Relaxed point defects in HfY4Nb2O12 (C2/m)

Each is one defect in a periodic cell, named by the atoms that it adds and removes. Nearby atoms may have rearranged, and its site needn't be the most stable one. Unless it was free, the lattice is the bulk crystal's, which may come from another functional.

One Nb vacancy (Hf6Nb11O72Y24, net moment 1 μB), relaxed in r2SCAN:
113
Lattice="-3.7904 8.7424 -6.9717 -3.7904 -8.7424 -6.9717 -19.6138 0 -13.826" pbc="T T T"
Y -25.721 2.739 -25.376
O -22.724 -0.013 -22.985
O -22.841 2.871 -22.877
O -22.859 -2.922 -22.795
Y -20.751 -0.043 -21.775
O -18.961 1.374 -21.287
O -18.986 -1.432 -21.246
O -21.867 -4.301 -20.383
O -21.819 1.504 -20.373
O -21.808 4.314 -20.401
O -21.862 -1.51 -20.331
Y -20.028 2.919 -19.873
Y -20.103 -2.947 -19.833
O -17.953 -0.01 -18.839
O -18.095 -2.967 -18.65
O -18.073 2.912 -18.681
Y -21.88 0.015 -18.522
Y -21.914 5.843 -18.544
O -20.284 -7.453 -18.029
O -20.336 -4.37 -17.975
O -20.333 -1.567 -17.961
O -14.331 -1.328 -18.017
O -20.331 1.54 -17.977
O -20.334 4.29 -17.983
O -20.327 7.338 -17.991
Nb -18.501 -7.239 -17.341
Nb -18.501 -4.491 -17.341
Nb -18.501 -1.288 -17.341
Nb -18.501 1.305 -17.341
Nb -18.501 4.507 -17.341
Nb -18.501 7.102 -17.341
O -16.717 -7.453 -16.653
O -16.666 -4.37 -16.707
O -16.669 -1.567 -16.721
O -16.67 1.54 -16.705
O -16.668 4.29 -16.699
O -16.674 7.338 -16.692
Y -15.121 0.015 -16.16
O -12.899 0.008 -16.115
Y -15.087 5.843 -16.139
O -18.907 -2.967 -16.032
O -12.956 -2.831 -16.037
O -18.929 2.912 -16.001
O -13.06 2.981 -15.902
O -19.049 -0.01 -15.843
Y -10.922 0.004 -14.902
Y -16.899 -2.947 -14.849
Y -16.974 2.919 -14.81
O -15.14 -1.51 -14.352
O -9.154 1.39 -14.358
O -15.135 -4.301 -14.3
O -15.183 1.504 -14.309
O -15.193 4.314 -14.282
Hf -13.565 -2.954 -13.9
Hf -7.582 -0.003 -13.916
Hf -13.601 2.91 -13.892
O -12.074 1.491 -13.559
O -12.014 -4.303 -13.47
O -11.993 -1.517 -13.497
O -18.015 -1.432 -13.437
O -18.041 1.374 -13.396
O -12.055 4.308 -13.437
O -12.031 7.323 -13.439
Y -10.227 -2.896 -12.923
Y -16.25 -0.043 -12.907
Y -10.296 2.829 -12.865
O -14.143 -2.922 -11.888
O -8.119 -0.054 -11.931
O -8.261 3.093 -11.852
O -14.161 2.871 -11.805
Y -12.084 -5.805 -11.653
O -8.288 -2.83 -11.702
O -14.278 -0.013 -11.697
Y -12.041 0.02 -11.619
Y -12.081 5.839 -11.634
O -10.515 -7.331 -11.066
O -10.536 -4.27 -11.072
O -10.487 -1.498 -11.061
O -10.733 1.622 -11.125
O -10.516 4.366 -11.053
Nb -8.694 -7.04 -10.428
Nb -8.694 -4.423 -10.428
Nb -8.694 -1.009 -10.428
Nb -8.694 4.193 -10.428
Nb -8.694 7.197 -10.428
O -6.872 -7.331 -9.79
O -6.851 -4.27 -9.784
O -6.9 -1.498 -9.796
O -6.872 4.366 -9.804
O -6.654 1.622 -9.731
Y -11.281 2.739 -9.306
Y -5.304 -5.805 -9.203
O -9.1 -2.83 -9.155
Y -5.346 0.02 -9.238
Y -5.307 5.839 -9.223
O -9.126 3.093 -9.004
O -9.269 -0.054 -8.926
Y -7.092 2.829 -7.991
Y -7.16 -2.896 -7.934
O -5.374 -4.303 -7.386
O -5.395 -1.517 -7.36
O -5.333 4.308 -7.419
O -5.357 7.323 -7.417
O -5.314 1.491 -7.298
Hf -3.822 -2.954 -6.957
Hf -3.787 2.91 -6.964
Hf -9.805 -0.003 -6.941
O -8.234 1.39 -6.498
Y -6.466 0.004 -5.954
O -4.328 2.981 -4.954
O -4.431 -2.831 -4.82
O -4.489 0.008 -4.741
O -3.057 -1.328 -2.839
